Relaxed structures: Im-3m W(110) on Cmcm Y3Ge4(001)

6 cells of W(110) on 2 of Y3Ge4(001), with [1-1-1] along [1-10]; the film is strained by +4.1% and −1.8% in the plane and −0.7% along its normal. The learned potential PET-MAD placed the film on the substrate, for up to three pairs of terminations. DFT then relaxed up to 6 Å on each side of the interface, with the rest of the substrate held and the rest of the film rigid, and the same atoms of each slab alone.

The interface (Ge16W36Y12), relaxed in r2SCAN+rVV10:
64
Lattice="-2.0332 5.3167 0 -6.0996 -5.3167 0 0 0 40.32" pbc="T T F"
Ge -4.065 -0.58 7.186
Ge -2.032 4.736 7.186
Y -6.099 1.754 8.287
Y -2.033 1.754 8.287
Ge -6.104 -1.264 8.525
Ge -2.038 -1.264 8.525
Ge -6.097 -2.95 10.447
Ge -4.063 2.366 10.447
Y -4.068 -0.5 10.546
Y -2.034 4.817 10.546
Ge -6.1 -1.276 12.499
Ge -2.033 -1.276 12.499
Y -4.066 -3.515 12.673
Y -2.033 1.802 12.673
Ge -4.066 0 14.047
Ge 0 0 14.047
Y -6.115 -1.831 15.427
Y -4.061 3.491 15.413
Ge -6.103 1.215 15.588
Ge -2.036 1.228 15.62
Ge -4.056 -2.399 17.469
Y -4.08 0.474 17.635
Ge -2.055 2.892 17.554
Y -6.103 -4.87 17.668
Y -6.018 -2.023 19.535
Y -4.175 3.288 19.635
Ge -1.962 0.965 20.04
Ge -6.248 0.763 20.125
W -6.327 -3.344 22.14
W -4.615 -0.565 22.104
W -7.321 -0.623 22.171
W -1.895 -0.573 22.239
W -5.636 2.132 22.177
W -2.927 2.109 22.177
W -5.456 -1.898 24.322
W -6.477 0.754 24.344
W -2.751 -1.899 24.385
W -3.779 0.753 24.351
W -1.051 0.756 24.356
W -2.063 3.405 24.367
W -6.303 -3.228 26.567
W -7.326 -0.574 26.566
W -4.619 -0.571 26.56
W -1.907 -0.575 26.576
W -5.634 2.085 26.569
W -2.915 2.079 26.57
W -5.46 -1.901 28.793
W -2.749 -1.901 28.793
W -6.477 0.757 28.793
W -3.766 0.757 28.793
W -1.055 0.757 28.793
W -2.072 3.416 28.793
W -6.306 -3.229 31.008
W -7.323 -0.57 31.008
W -4.612 -0.571 31.008
W -1.901 -0.571 31.008
W -5.629 2.088 31.008
W -2.918 2.088 31.008
W -5.459 -1.899 33.134
W -2.748 -1.899 33.134
W -6.476 0.759 33.134
W -3.765 0.759 33.134
W -1.054 0.759 33.134
W -2.07 3.418 33.134

The strained slab of Im-3m W(110) alone (W36), relaxed in r2SCAN+rVV10:
36
Lattice="-2.0332 5.3167 0 -6.0996 -5.3167 0 0 0 24" pbc="T T F"
W -6.318 -3.222 6.547
W -7.333 -0.565 6.547
W -4.623 -0.564 6.547
W -1.912 -0.564 6.547
W -5.638 2.094 6.547
W -2.928 2.094 6.547
W -5.47 -1.893 8.676
W -2.759 -1.893 8.676
W -6.486 0.766 8.676
W -3.775 0.765 8.677
W -1.065 0.765 8.677
W -2.081 3.424 8.676
W -6.319 -3.224 10.894
W -7.335 -0.566 10.894
W -4.624 -0.566 10.894
W -1.913 -0.566 10.894
W -5.641 2.092 10.894
W -2.93 2.092 10.895
W -5.471 -1.894 13.112
W -2.76 -1.894 13.112
W -6.488 0.764 13.112
W -3.777 0.764 13.112
W -1.066 0.764 13.112
W -2.083 3.422 13.112
W -6.317 -3.222 15.327
W -7.334 -0.564 15.327
W -4.623 -0.564 15.327
W -1.912 -0.564 15.327
W -5.64 2.095 15.327
W -2.929 2.095 15.327
W -5.47 -1.892 17.453
W -2.759 -1.892 17.453
W -6.487 0.766 17.453
W -3.776 0.766 17.453
W -1.065 0.766 17.453
W -2.081 3.424 17.453

The interface (Ge16W36Y12), relaxed in r2SCAN+rVV10:
64
Lattice="-2.0332 5.3167 0 -6.0996 -5.3167 0 0 0 40.32" pbc="T T F"
Ge -6.098 -2.832 7.336
Ge -4.065 2.484 7.336
Y -4.066 -0.603 7.402
Y -2.033 4.714 7.402
Ge -6.101 -1.331 9.39
Ge -2.035 -1.331 9.39
Y -6.099 1.742 9.558
Y -2.033 1.742 9.558
Ge -4.066 -0.043 10.91
Ge -2.033 5.274 10.91
Y -6.1 -1.802 12.321
Y -4.066 3.515 12.321
Ge -6.1 1.276 12.496
Ge -2.033 1.276 12.496
Y -6.1 -4.832 14.5
Ge -4.066 -2.416 14.5
Y -4.066 0.485 14.5
Ge -2.033 2.901 14.5
Ge -6.096 1.315 16.48
Ge -2.03 1.299 16.476
Y -6.103 -1.766 16.774
Y -2.02 -1.761 16.754
Ge -6.087 -5.117 17.799
Ge -4.08 0.169 17.795
Y -2.075 1.594 19.396
Y -6.047 1.631 19.452
Ge -6.24 -1.417 19.951
Ge -1.829 -1.349 20.003
W -3.54 0.022 21.988
W -0.833 0.079 22.026
W -1.858 2.799 22.045
W -5.26 -2.65 22.069
W -6.255 0.044 22.086
W -4.577 2.652 22.074
W -7.115 -1.292 24.236
W -4.391 -1.284 24.224
W -1.689 -1.291 24.226
W -2.708 1.353 24.209
W -6.1 -3.949 24.25
W -5.414 1.368 24.265
W -5.252 -2.616 26.449
W -3.549 0.034 26.44
W -0.841 0.037 26.446
W -4.568 2.696 26.447
W -1.862 2.693 26.448
W -6.261 0.037 26.456
W -6.096 -3.952 28.671
W -7.112 -1.294 28.671
W -4.401 -1.294 28.671
W -1.69 -1.294 28.671
W -5.418 1.365 28.671
W -2.707 1.365 28.671
W -5.247 -2.621 30.887
W -6.264 0.037 30.887
W -3.553 0.037 30.887
W -0.842 0.037 30.887
W -4.569 2.695 30.887
W -1.859 2.695 30.887
W -6.094 -3.95 33.013
W -7.111 -1.292 33.013
W -4.4 -1.292 33.013
W -1.689 -1.292 33.013
W -5.416 1.367 33.013
W -2.705 1.367 33.013

The interface (Ge16W36Y12), relaxed in r2SCAN+rVV10:
64
Lattice="-2.0332 5.3167 0 -6.0996 -5.3167 0 0 0 38.4" pbc="T T F"
Y -4.065 -3.504 6.657
Ge -6.103 -1.364 6.663
Ge -2.036 -1.364 6.663
Y -2.031 1.813 6.657
Ge -6.098 -2.96 8.688
Y -4.066 -0.568 8.716
Ge -4.064 2.357 8.688
Y -2.033 4.748 8.716
Ge -6.1 -1.295 10.746
Ge -2.034 -1.295 10.746
Y -4.066 -3.54 10.893
Y -2.033 1.777 10.893
Ge -4.066 0 12.276
Ge 0 0 12.276
Y -6.1 -1.802 13.65
Y -4.066 3.515 13.65
Ge -6.1 1.276 13.824
Ge -2.033 1.276 13.824
Y -6.105 -4.855 15.754
Ge -4.068 -2.375 15.764
Y -4.028 0.488 15.793
Ge -2.007 2.875 15.857
Ge -6.05 1.333 17.664
Y -6.065 -1.882 17.992
Y -4.05 3.412 18.01
Ge -2.045 1.268 18.209
Ge -5.956 -5.072 18.739
Ge -4.123 0.096 18.843
W -6.08 1.673 20.59
W -2.35 -0.956 20.825
W -3.37 1.717 20.776
W -0.7 1.694 20.767
W -1.691 4.271 20.845
W -5.07 -1.034 20.852
W -3.21 -2.341 22.945
W -6.934 0.345 22.944
W -5.916 -2.345 22.977
W -4.238 0.347 22.969
W -1.516 0.337 22.977
W -2.539 2.99 23.005
W -5.073 -0.996 25.183
W -2.369 -0.997 25.182
W -6.091 1.663 25.177
W -3.382 1.663 25.189
W -0.666 1.659 25.19
W -1.685 4.323 25.184
W -5.922 -2.326 27.409
W -3.211 -2.326 27.409
W -6.939 0.332 27.409
W -4.228 0.332 27.409
W -1.517 0.332 27.409
W -2.534 2.99 27.409
W -5.074 -0.996 29.624
W -2.363 -0.996 29.624
W -6.091 1.663 29.624
W -3.38 1.663 29.624
W -0.669 1.663 29.624
W -1.685 4.321 29.624
W -5.921 -2.324 31.75
W -3.21 -2.324 31.75
W -6.938 0.334 31.75
W -4.226 0.334 31.75
W -1.516 0.334 31.75
W -2.532 2.993 31.75
